Relaxed structures: P42/mnm MgF2(100) on C2/c GdNbO4(010)

4 cells of MgF2(100) on 2 of GdNbO4(010), with [011] along [101]; the film is strained by +1.4% and −3.9% in the plane and +1.4% along its normal. The learned potential PET-MAD placed the film on the substrate, for up to three pairs of terminations. DFT then relaxed up to 6 Å on each side of the interface, with the rest of the substrate held and the rest of the film rigid, and the same atoms of each slab alone.

The interface (64 F, 16 Gd, 32 Mg, 16 Nb and 64 O atoms), relaxed in r2SCAN+rVV10:
192
Lattice="0.3977 5.3099 0 -10.19 0 0 0 0 53.76" pbc="T T F"
O -7.386 1.103 6.87
O -2.292 1.103 6.87
O -4.947 4.219 6.871
O 0.148 4.219 6.871
Nb -6.369 0.003 7.916
Nb -1.274 0.003 7.916
Gd -8.717 2.656 7.857
Gd -3.622 2.656 7.857
O -5.141 1.275 8.737
O -0.046 1.275 8.737
O -7.194 4.035 8.732
O -2.099 4.035 8.732
O -7.746 1.322 9.547
O -2.651 1.322 9.547
O -9.685 3.988 9.548
O -4.59 3.988 9.548
Nb -8.917 0.002 10.319
Nb -3.822 0.002 10.319
Gd -6.168 2.656 10.561
Gd -1.073 2.656 10.561
O -5.038 0.846 11.437
O 0.057 0.846 11.437
O -7.301 4.465 11.434
O -2.206 4.465 11.434
O -7.524 1.815 12.311
O -2.429 1.815 12.311
O -9.911 3.495 12.311
O -4.816 3.495 12.311
Gd -6.369 0 13.206
Gd -1.274 0 13.206
Nb -8.717 2.655 13.453
Nb -3.622 2.655 13.453
O -9.868 1.356 14.274
O -4.773 1.356 14.274
O -7.567 3.954 14.274
O -2.472 3.954 14.274
O -7.321 1.356 14.978
O -2.226 1.356 14.978
O -5.019 3.954 14.978
O 0.076 3.954 14.978
Nb -6.17 2.655 15.799
Nb -1.075 2.655 15.799
Gd -8.916 0 16.046
Gd -3.821 0 16.046
O -4.976 1.815 16.941
O 0.119 1.815 16.941
O -7.364 3.495 16.941
O -2.268 3.495 16.941
O -7.562 0.84 17.818
O -2.467 0.84 17.818
O -4.777 4.47 17.818
O 0.318 4.47 17.818
Gd -8.717 2.655 18.713
Gd -3.622 2.655 18.713
Nb -6.369 0 18.96
Nb -1.274 0 18.96
O -5.218 1.299 19.781
O -0.123 1.299 19.781
O -7.122 4.011 19.781
O -2.027 4.011 19.781
O -7.766 1.299 20.486
O -2.671 1.299 20.486
O -9.669 4.011 20.486
O -4.574 4.011 20.486
Nb -8.916 0 21.307
Nb -3.821 0 21.307
Gd -6.17 2.655 21.553
Gd -1.075 2.655 21.553
O -10.11 0.84 22.448
O -5.015 0.84 22.448
O -7.325 4.47 22.448
O -2.23 4.47 22.448
O -7.514 1.832 23.333
O -2.441 1.804 23.301
O -9.888 3.501 23.282
O -4.834 3.48 23.36
Gd -6.38 0.002 24.232
Gd -0.867 5.308 24.188
Nb -3.652 2.579 24.463
Nb -8.686 2.728 24.464
O -4.712 1.218 25.254
O -9.865 1.432 25.299
O -2.455 3.875 25.273
O -7.606 4.062 25.301
O 0.09 3.994 25.899
O -2.194 1.284 25.977
O -7.304 1.473 25.97
O -5.055 3.844 26.06
Nb -1.069 2.684 26.705
Gd -8.958 0.122 27.01
Nb -6.202 2.631 27.002
Gd -3.39 5.188 26.977
O -2.238 3.373 27.927
O -4.992 1.72 27.997
O 0.005 1.964 28.093
O -7.327 3.617 28.159
F -7.554 0.942 28.542
F 0.295 4.629 28.494
F -2.662 0.664 28.773
F -4.703 4.616 28.81
Mg -9.091 3.224 29.487
Mg -1.632 2.099 29.566
Mg -6.494 4.781 29.656
Mg -4.328 0.884 29.799
F -3.334 2.335 30.557
F -0.638 3.409 30.556
F -8.214 4.685 30.579
F -6 0.846 30.71
F -0.886 0.838 30.939
F -8.416 2.095 30.927
F -5.807 3.492 30.998
F -3.157 4.941 31.099
Mg -9.351 0.685 31.906
Mg -1.38 4.693 31.909
Mg -6.728 2.087 31.998
Mg -4.061 3.448 31.978
F -7.629 0.607 32.896
F -4.954 1.963 32.899
F -2.308 3.265 32.883
F 0.334 4.573 32.873
F -10.043 1.921 33.339
F -2.494 0.594 33.364
F -7.416 3.269 33.367
F -4.778 4.603 33.371
Mg -4.26 0.747 34.292
Mg -1.613 2.075 34.292
Mg -9.156 3.402 34.292
Mg -6.509 4.73 34.292
F -6.013 0.891 35.207
F -3.366 2.219 35.207
F -0.719 3.546 35.207
F -8.262 4.873 35.207
F -0.915 0.893 35.703
F -8.458 2.221 35.703
F -5.811 3.548 35.703
F -3.164 4.876 35.703
Mg -9.352 0.749 36.618
Mg -6.705 2.076 36.618
Mg -4.058 3.404 36.618
Mg -1.411 4.731 36.618
F -7.599 0.605 37.533
F -4.952 1.933 37.533
F -2.305 3.26 37.533
F 0.341 4.587 37.533
F -2.505 0.602 38.029
F 0.141 1.929 38.029
F -7.402 3.257 38.029
F -4.755 4.584 38.029
Mg -4.26 0.747 38.943
Mg -1.613 2.075 38.943
Mg -9.156 3.402 38.943
Mg -6.509 4.73 38.943
F -6.013 0.891 39.858
F -3.366 2.219 39.858
F -0.719 3.546 39.858
F -8.262 4.873 39.858
F -0.915 0.893 40.353
F -8.458 2.221 40.353
F -5.811 3.548 40.353
F -3.164 4.876 40.353
Mg -9.352 0.749 41.268
Mg -6.705 2.076 41.268
Mg -4.058 3.404 41.268
Mg -1.411 4.731 41.268
F -7.591 0.581 42.166
F -4.944 1.909 42.166
F -2.297 3.236 42.166
F -9.84 4.564 42.166
F -2.494 0.573 42.722
F -10.037 1.9 42.722
F -7.39 3.228 42.722
F -4.743 4.555 42.722
Mg -4.261 0.753 43.607
Mg -1.614 2.081 43.607
Mg -9.157 3.408 43.607
Mg -6.51 4.736 43.607
F -6.039 0.955 44.475
F -3.392 2.283 44.475
F -0.745 3.61 44.475
F -8.288 4.938 44.475
F -0.979 1.002 45.131
F -8.522 2.33 45.131
F -5.875 3.657 45.131
F -3.228 4.985 45.131
Mg -9.342 0.698 45.964
Mg -6.696 2.026 45.964
Mg -4.048 3.353 45.964
Mg -1.402 4.681 45.964
F -7.738 0.809 46.957
F -5.091 2.136 46.957
F -2.444 3.464 46.957
F 0.203 4.791 46.957

The strained slab of P42/mnm MgF2(100) alone (64 F and 32 Mg atoms), relaxed in r2SCAN+rVV10:
96
Lattice="0.3977 5.3099 0 -10.19 0 0 0 0 32" pbc="T T F"
F -2.635 0.793 6.843
F 0.012 2.12 6.843
F -7.531 3.448 6.843
F -4.884 4.775 6.843
Mg -4.249 0.701 7.813
Mg -1.602 2.028 7.813
Mg -9.145 3.356 7.813
Mg -6.498 4.683 7.813
F -6.077 1.003 8.646
F -3.43 2.331 8.646
F -0.783 3.658 8.645
F -8.326 4.986 8.645
F -0.948 0.958 9.304
F -8.491 2.286 9.304
F -5.844 3.613 9.304
F -3.197 4.941 9.304
Mg -9.36 0.755 10.164
Mg -6.713 2.083 10.164
Mg -4.067 3.41 10.164
Mg -1.42 4.738 10.164
F -7.593 0.574 11.054
F -4.946 1.902 11.054
F -2.299 3.229 11.054
F -9.842 4.557 11.054
F -2.496 0.579 11.617
F -10.039 1.907 11.617
F -7.393 3.234 11.617
F -4.745 4.562 11.617
Mg -4.259 0.749 12.511
Mg -1.612 2.076 12.511
Mg -9.155 3.404 12.511
Mg -6.508 4.731 12.511
F -6.013 0.893 13.426
F -3.366 2.22 13.426
F -0.719 3.548 13.426
F -8.262 4.875 13.426
F -0.915 0.895 13.921
F -8.458 2.223 13.921
F -5.811 3.55 13.921
F -3.164 4.878 13.921
Mg -9.352 0.75 14.837
Mg -6.705 2.078 14.837
Mg -4.058 3.405 14.837
Mg -1.411 4.733 14.837
F -7.599 0.607 15.752
F -4.952 1.934 15.752
F -2.305 3.262 15.752
F 0.342 4.589 15.752
F -2.505 0.604 16.248
F 0.142 1.931 16.248
F -7.401 3.259 16.248
F -4.754 4.586 16.248
Mg -4.259 0.749 17.162
Mg -1.612 2.076 17.162
Mg -9.155 3.404 17.162
Mg -6.508 4.731 17.162
F -6.013 0.893 18.077
F -3.366 2.22 18.077
F -0.719 3.548 18.077
F -8.262 4.875 18.077
F -0.915 0.895 18.572
F -8.458 2.223 18.572
F -5.811 3.55 18.572
F -3.164 4.878 18.572
Mg -9.352 0.75 19.487
Mg -6.705 2.078 19.487
Mg -4.058 3.405 19.487
Mg -1.411 4.733 19.487
F -7.59 0.583 20.386
F -4.943 1.91 20.386
F -2.296 3.238 20.386
F -9.839 4.565 20.386
F -2.493 0.574 20.942
F -10.036 1.902 20.942
F -7.389 3.229 20.942
F -4.742 4.557 20.942
Mg -4.26 0.755 21.826
Mg -1.613 2.083 21.826
Mg -9.157 3.41 21.826
Mg -6.51 4.738 21.826
F -6.038 0.957 22.694
F -3.391 2.285 22.694
F -0.744 3.612 22.694
F -8.287 4.939 22.694
F -0.979 1.004 23.351
F -8.522 2.332 23.351
F -5.875 3.659 23.351
F -3.228 4.987 23.351
Mg -9.342 0.7 24.183
Mg -6.695 2.027 24.183
Mg -4.048 3.355 24.183
Mg -1.401 4.683 24.183
F -7.738 0.811 25.176
F -5.091 2.138 25.176
F -2.444 3.466 25.176
F 0.203 4.793 25.176
